Relaxed surfaces of HS5Cd5Cl (Pmn21)

Miller indices refer to the conventional cell with roughly a = 4.1 Å, b = 33.2 Å, c = 4.2 Å. A slab's termination, or an adsorbate's site, needn't be the most stable one. Unless it was free, the lattice is the bulk crystal's, which may come from another functional.

A (010) slab (10 Cd, 2 Cl, 2 H and 10 S atoms), relaxed in r2SCAN+rVV10:
24
Lattice="4.1579 0 0 0 4.1461 0 0 0 46.1619" pbc="T T F"
H 0.893 2.073 7.186
S 2.14 2.073 7.693
Cd 1.916 0 9.165
S 4.008 0 10.617
Cd 4.023 2.073 12.077
S 1.943 2.073 13.529
Cd 1.941 0 14.987
S 4.02 0 16.439
Cd 4.02 2.073 17.897
S 1.941 2.073 19.348
Cd 1.941 0 20.789
Cl 4.02 0 22.16
Cl 1.941 2.073 24.001
Cd 4.02 2.073 25.373
S 4.02 0 26.814
Cd 1.941 0 28.265
S 1.941 2.073 29.723
Cd 4.02 2.073 31.175
S 4.022 0 32.633
Cd 1.944 0 34.085
S 1.929 2.073 35.545
Cd 3.995 2.073 36.997
S 0.061 0 38.469
H 2.972 0 38.976

A (010) slab (10 Cd, 2 Cl, 2 H and 10 S atoms), relaxed in r2SCAN+rVV10:
24
Lattice="4.1579 0 0 0 4.1461 0 0 0 45.8218" pbc="T T F"
Cl 1.941 2.073 7.161
Cd 4.02 2.073 8.561
S 4.02 0 10.003
Cd 1.941 0 11.453
S 1.94 2.073 12.912
Cd 4.019 2.073 14.362
S 4.021 0 15.82
Cd 1.944 0 17.27
S 1.924 2.073 18.728
Cd 3.987 2.073 20.18
S 0.066 0 21.638
H 2.983 0 22.162
H 0.904 2.073 23.66
S 2.145 2.073 24.184
Cd 1.908 0 25.642
S 4.003 0 27.093
Cd 4.023 2.073 28.552
S 1.942 2.073 30.002
Cd 1.94 0 31.46
S 4.019 0 32.91
Cd 4.02 2.073 34.368
S 1.941 2.073 35.819
Cd 1.941 0 37.261
Cl 4.02 0 38.66

A (010) slab (20 Cd, 4 Cl, 4 H and 20 S atoms), relaxed in r2SCAN+rVV10 with the first 26 atoms held:
48
Lattice="4.1579 0 0 0 4.1461 0 0 0 79.4412" pbc="T T F"
Cl 4.019 0 22.162
Cl 1.94 2.073 24
Cd 4.019 2.073 25.371
S 4.019 0 26.811
Cd 1.94 0 28.261
S 1.94 2.073 29.718
Cd 4.019 2.073 31.169
S 4.021 0 32.627
Cd 1.944 0 34.078
S 1.924 2.073 35.537
Cd 3.987 2.073 36.989
S 0.067 0 38.446
H 2.985 0 38.972
H 0.906 2.073 40.469
S 2.146 2.073 40.995
Cd 1.908 0 42.453
S 4.003 0 43.905
Cd 4.023 2.073 45.363
S 1.942 2.073 46.814
Cd 1.94 0 48.272
S 4.019 0 49.723
Cd 4.019 2.073 51.18
S 1.94 2.073 52.63
Cd 1.94 0 54.07
Cl 4.019 0 55.442
Cl 1.94 2.073 57.279
H 0.893 2.073 7.186
S 2.14 2.073 7.693
Cd 1.916 0 9.165
S 4.008 0 10.617
Cd 4.023 2.073 12.077
S 1.943 2.073 13.529
Cd 1.941 0 14.987
S 4.02 0 16.439
Cd 4.02 2.073 17.897
S 1.941 2.073 19.348
Cd 1.941 0 20.789
Cd 4.02 2.073 58.652
S 4.02 0 60.094
Cd 1.941 0 61.544
S 1.941 2.073 63.002
Cd 4.02 2.073 64.454
S 4.022 0 65.912
Cd 1.944 0 67.364
S 1.929 2.073 68.824
Cd 3.995 2.073 70.277
S 0.061 0 71.748
H 2.972 0 72.255

A (010) slab (20 Cd, 4 Cl, 4 H and 20 S atoms), relaxed in r2SCAN+rVV10 with the first 26 atoms held:
48
Lattice="4.1579 0 0 0 4.1461 0 0 0 79.1012" pbc="T T F"
H 2.985 0 22.162
H 0.906 2.073 23.66
S 2.146 2.073 24.185
Cd 1.908 0 25.643
S 4.003 0 27.095
Cd 4.023 2.073 28.554
S 1.942 2.073 30.004
Cd 1.94 0 31.462
S 4.019 0 32.913
Cd 4.019 2.073 34.371
S 1.94 2.073 35.82
Cd 1.94 0 37.261
Cl 4.019 0 38.632
Cl 1.94 2.073 40.469
Cd 4.019 2.073 41.84
S 4.019 0 43.281
Cd 1.94 0 44.73
S 1.94 2.073 46.188
Cd 4.019 2.073 47.639
S 4.021 0 49.097
Cd 1.944 0 50.548
S 1.924 2.073 52.006
Cd 3.987 2.073 53.458
S 0.067 0 54.916
H 2.985 0 55.442
H 0.906 2.073 56.939
Cl 1.941 2.073 7.158
Cd 4.02 2.073 8.557
S 4.02 0 9.999
Cd 1.941 0 11.449
S 1.941 2.073 12.908
Cd 4.02 2.073 14.359
S 4.022 0 15.817
Cd 1.944 0 17.268
S 1.925 2.073 18.728
Cd 3.988 2.073 20.18
S 0.067 0 21.638
S 2.146 2.073 57.463
Cd 1.909 0 58.922
S 4.003 0 60.374
Cd 4.023 2.073 61.833
S 1.943 2.073 63.284
Cd 1.941 0 64.742
S 4.02 0 66.193
Cd 4.02 2.073 67.652
S 1.941 2.073 69.102
Cd 1.941 0 70.545
Cl 4.02 0 71.943
